Relaxed structures from a DFT study of these cases:
- pseudomorphic Pt on TiN(111), with a full layer of O in the places of the next N
- Pt (Fm-3m)

They can include metastable forms and reference structures, such as a clean host or a free molecule. Learned potentials proposed many of the starting structures, and made any amorphous part.

Whole layers (N3O2PtTi4, net moment 0.4 μB), relaxed in r2SCAN+rVV10 with the first 4 atoms held:
10
Lattice="2.5869 -1.4935 0 0 2.9871 0 0 0 31.2" pbc="T T F"
O 0 0 2
Ti 1.725 0 2.95
N 0.862 1.494 4.17
Ti 0 0 5.389
N 1.724 0 6.605
Ti 0.862 1.494 7.802
N 0 0 9.05
Ti 1.724 0 10.308
O 0.862 1.494 11.195
Pt 1.724 0.001 13.927

Whole layers (N3O2PtTi4), relaxed in PBEsol with the first 4 atoms held:
10
Lattice="2.5869 -1.4935 0 0 2.9871 0 0 0 31.2" pbc="T T F"
O 0 0 2
Ti 1.725 0 2.95
N 0.862 1.494 4.17
Ti 0 0 5.389
N 1.725 0 6.601
Ti 0.862 1.494 7.8
N 0 0 9.012
Ti 1.725 0 10.213
O 0.862 1.494 11.246
Pt 0.862 1.494 13.364

Whole layers (N3O2PtTi4), relaxed in rev-vdW-DF2 with the first 4 atoms held:
10
Lattice="2.5869 -1.4935 0 0 2.9871 0 0 0 31.2" pbc="T T F"
O 0 0 2
Ti 1.725 0 2.95
N 0.862 1.494 4.17
Ti 0 0 5.389
N 1.725 0 6.617
Ti 0.862 1.494 7.826
N 0 0 9.053
Ti 1.725 0 10.272
O 0.862 1.494 11.307
Pt 0.862 1.494 13.499

Whole layers (N3O2PtTi4, net moment 0.5 μB), relaxed in RPBE with the first 4 atoms held:
10
Lattice="2.5869 -1.4935 0 0 2.9871 0 0 0 31.2" pbc="T T F"
O 0 0 2
Ti 1.725 0 2.95
N 0.862 1.494 4.17
Ti 0 0 5.389
N 1.725 0 6.641
Ti 0.862 1.494 7.873
N 0 0 9.133
Ti 1.725 0 10.397
O 0.862 1.494 11.351
Pt 0.862 1.494 16.037

Whole layers (N3O2PtTi4, net moment 0.8 μB), relaxed in r2SCAN+rVV10 with the first 4 atoms held:
10
Lattice="2.5869 -1.4935 0 0 2.9871 0 0 0 31.2" pbc="T T F"
O 0 0 2
Ti 1.725 0 2.95
N 0.862 1.494 4.17
Ti 0 0 5.389
N 1.725 0 6.612
Ti 0.862 1.494 7.831
N 0 0 9.056
Ti 1.725 0 10.26
O 0.862 1.494 11.286
Pt 0.862 1.494 13.478

Whole layers (N3O2Pt2Ti4, net moment 1.1 μB), relaxed in r2SCAN+rVV10 with the first 4 atoms held:
11
Lattice="2.5869 -1.4935 0 0 2.9871 0 0 0 31.2" pbc="T T F"
O 0 0 2
Ti 1.725 0 2.95
N 0.862 1.494 4.17
Ti 0 0 5.389
N 1.725 0 6.611
Ti 0.863 1.493 7.832
N 0 2.987 9.06
Ti 1.725 0 10.251
O 0.863 1.492 11.291
Pt 0.867 1.486 13.452
Pt 0.004 2.98 15.536

Whole layers (N3O2Pt2Ti4, net moment 1.1 μB), relaxed in r2SCAN+rVV10 with the first 4 atoms held:
11
Lattice="2.5869 -1.4935 0 0 2.9871 0 0 0 31.2" pbc="T T F"
O 0 0 2
Ti 1.725 0 2.95
N 0.862 1.494 4.17
Ti 0 0 5.389
N 1.725 0 6.611
Ti 0.862 1.494 7.832
N 0 0 9.061
Ti 1.724 0 10.249
O 0.862 1.493 11.294
Pt 0.862 1.493 13.453
Pt 1.724 0 15.538

Whole layers (N3O2Pt2Ti4, net moment 1.2 μB), relaxed in r2SCAN+rVV10 with the first 4 atoms held:
11
Lattice="2.5869 -1.4935 0 0 2.9871 0 0 0 31.2" pbc="T T F"
O 0 0 2
Ti 1.725 0 2.95
N 0.862 1.494 4.17
Ti 0 0 5.389
N 1.725 0 6.608
Ti 0.863 1.492 7.82
N 0 0 9.056
Ti 1.721 0.007 10.286
O 0.863 1.493 11.244
Pt 2.115 -0.677 13.872
Pt 1.242 0.835 15.936

Whole layers (N3O2Pt2Ti4, net moment 1.2 μB), relaxed in r2SCAN+rVV10 with the first 4 atoms held:
11
Lattice="2.5869 -1.4935 0 0 2.9871 0 0 0 31.2" pbc="T T F"
O 0 0 2
Ti 1.725 0 2.95
N 0.862 1.494 4.17
Ti 0 0 5.389
N 1.725 0 6.608
Ti 0.863 1.493 7.82
N 0 0 9.056
Ti 1.721 0.006 10.286
O 0.863 1.493 11.244
Pt 2.148 -0.733 13.865
Pt 0.441 2.224 15.929

Whole layers (N3O2Pt2Ti4, net moment 0.5 μB), relaxed in PBEsol with the first 4 atoms held:
11
Lattice="2.5869 -1.4935 0 0 2.9871 0 0 0 31.2" pbc="T T F"
O 0 0 2
Ti 1.725 0 2.95
N 0.862 1.494 4.17
Ti 0 0 5.389
N 1.725 0 6.599
Ti 0.863 1.493 7.814
N 0.001 2.986 9.026
Ti 1.725 -0.001 10.2
O 0.863 1.492 11.257
Pt 0.866 1.488 13.36
Pt 0.003 2.981 15.45

Whole layers (N3O2Pt2Ti4, net moment 0.4 μB), relaxed in rev-vdW-DF2 with the first 4 atoms held:
11
Lattice="2.5869 -1.4935 0 0 2.9871 0 0 0 31.2" pbc="T T F"
O 0 0 2
Ti 1.725 0 2.95
N 0.862 1.494 4.17
Ti 0 0 5.389
N 1.725 0 6.617
Ti 0.862 1.493 7.844
N 0 0 9.068
Ti 1.725 0 10.258
O 0.862 1.493 11.322
Pt 0.863 1.492 13.462
Pt 0 0 15.608

Whole layers (N3O2Pt2Ti4, net moment 0.8 μB), relaxed in RPBE with the first 4 atoms held:
11
Lattice="2.5869 -1.4935 0 0 2.9871 0 0 0 31.2" pbc="T T F"
O 0 0 2
Ti 1.725 0 2.95
N 0.862 1.494 4.17
Ti 0 0 5.389
N 1.725 0 6.646
Ti 0.863 1.493 7.892
N 0.001 2.985 9.138
Ti 1.726 -0.002 10.351
O 0.864 1.491 11.431
Pt 0.866 1.487 13.656
Pt 0.003 2.981 15.843

Whole layers (N3O2Pt3Ti4, net moment 1.4 μB), relaxed in r2SCAN+rVV10 with the first 4 atoms held:
12
Lattice="2.5869 -1.4935 0 0 2.9871 0 0 0 31.2" pbc="T T F"
O 0 0 2
Ti 1.725 0 2.95
N 0.862 1.494 4.17
Ti 0 0 5.389
N 1.724 0 6.612
Ti 0.862 1.494 7.831
N 2.586 -1.493 9.057
Ti 1.724 0.001 10.251
O 0.862 1.494 11.29
Pt 0.86 1.496 13.449
Pt 2.584 -1.49 15.543
Pt 0.859 1.497 17.634

Whole layers (N3O2Pt3Ti4, net moment 1.4 μB), relaxed in r2SCAN+rVV10 with the first 4 atoms held:
12
Lattice="2.5869 -1.4935 0 0 2.9871 0 0 0 31.2" pbc="T T F"
O 0 0 2
Ti 1.725 0 2.95
N 0.862 1.494 4.17
Ti 0 0 5.389
N 1.725 0 6.612
Ti 0.863 1.493 7.832
N 0.001 0 9.057
Ti 1.726 -0.001 10.249
O 0.863 1.493 11.292
Pt 0.866 1.493 13.448
Pt 0.004 -0.001 15.527
Pt 1.728 -0.001 17.598

Whole layers (N3O2Pt3Ti4, net moment 1.3 μB), relaxed in r2SCAN+rVV10 with the first 4 atoms held:
12
Lattice="2.5869 -1.4935 0 0 2.9871 0 0 0 31.2" pbc="T T F"
O 0 0 2
Ti 1.725 0 2.95
N 0.862 1.494 4.17
Ti 0 0 5.389
N 1.724 0 6.612
Ti 0.862 1.494 7.832
N 0 0 9.06
Ti 1.724 0 10.249
O 0.862 1.494 11.296
Pt 0.862 1.495 13.452
Pt 1.724 0.001 15.543
Pt 0.861 1.495 17.636

Whole layers (N3O2Pt3Ti4), relaxed in r2SCAN+rVV10 with the first 4 atoms held:
12
Lattice="2.5869 -1.4935 0 0 2.9871 0 0 0 31.2" pbc="T T F"
O 0 0 2
Ti 1.725 0 2.95
N 0.862 1.494 4.17
Ti 0 0 5.389
N 1.724 0 6.612
Ti 0.862 1.494 7.833
N 2.586 -1.493 9.057
Ti 1.724 0.001 10.247
O 0.862 1.495 11.294
Pt 0.86 1.497 13.443
Pt 2.583 -1.487 15.507
Pt 1.719 0.008 17.519

Whole layers (N3O2Pt3Ti4), relaxed in r2SCAN+rVV10 with the first 4 atoms held:
12
Lattice="2.5869 -1.4935 0 0 2.9871 0 0 0 31.2" pbc="T T F"
O 0 0 2
Ti 1.725 0 2.95
N 0.862 1.494 4.17
Ti 0 0 5.389
N 1.724 0 6.613
Ti 0.862 1.493 7.835
N 2.587 -1.494 9.059
Ti 1.724 0 10.246
O 0.862 1.493 11.299
Pt 0.86 1.493 13.449
Pt 1.722 -0.001 15.51
Pt 2.584 1.493 17.525

Whole layers (N3O2Pt3Ti4, net moment 1.4 μB), relaxed in r2SCAN+rVV10 with the first 4 atoms held:
12
Lattice="2.5869 -1.4935 0 0 2.9871 0 0 0 31.2" pbc="T T F"
O 0 0 2
Ti 1.725 0 2.95
N 0.862 1.494 4.17
Ti 0 0 5.389
N 1.725 0 6.612
Ti 0.862 1.494 7.832
N 0 0 9.059
Ti 1.724 0 10.247
O 0.862 1.494 11.296
Pt 0.862 1.493 13.452
Pt 1.724 0 15.529
Pt 2.586 -1.493 17.598

Whole layers (N3O2Pt3Ti4), relaxed in PBEsol with the first 4 atoms held:
12
Lattice="2.5869 -1.4935 0 0 2.9871 0 0 0 31.2" pbc="T T F"
O 0 0 2
Ti 1.725 0 2.95
N 0.862 1.494 4.17
Ti 0 0 5.389
N 1.725 0 6.599
Ti 0.862 1.494 7.811
N 0 0 9.023
Ti 1.725 0 10.2
O 0.863 1.494 11.256
Pt 0.863 1.493 13.375
Pt 0.001 0 15.437
Pt 1.726 0 17.455

Whole layers (N3O2Pt3Ti4), relaxed in rev-vdW-DF2 with the first 4 atoms held:
12
Lattice="2.5869 -1.4935 0 0 2.9871 0 0 0 31.2" pbc="T T F"
O 0 0 2
Ti 1.725 0 2.95
N 0.862 1.494 4.17
Ti 0 0 5.389
N 1.724 0 6.617
Ti 0.862 1.494 7.84
N 2.586 -1.493 9.065
Ti 1.724 0 10.257
O 0.862 1.494 11.322
Pt 0.861 1.494 13.477
Pt 2.585 1.494 15.584
Pt 1.723 0 17.65

Whole layers (N3O2Pt3Ti4, net moment 0.8 μB), relaxed in RPBE with the first 4 atoms held:
12
Lattice="2.5869 -1.4935 0 0 2.9871 0 0 0 31.2" pbc="T T F"
O 0 0 2
Ti 1.725 0 2.95
N 0.862 1.494 4.17
Ti 0 0 5.389
N 1.725 0 6.646
Ti 0.862 1.494 7.888
N 0 0 9.133
Ti 1.725 0 10.347
O 0.862 1.494 11.428
Pt 0.862 1.494 13.662
Pt 0 0 15.816
Pt 1.725 0 17.948
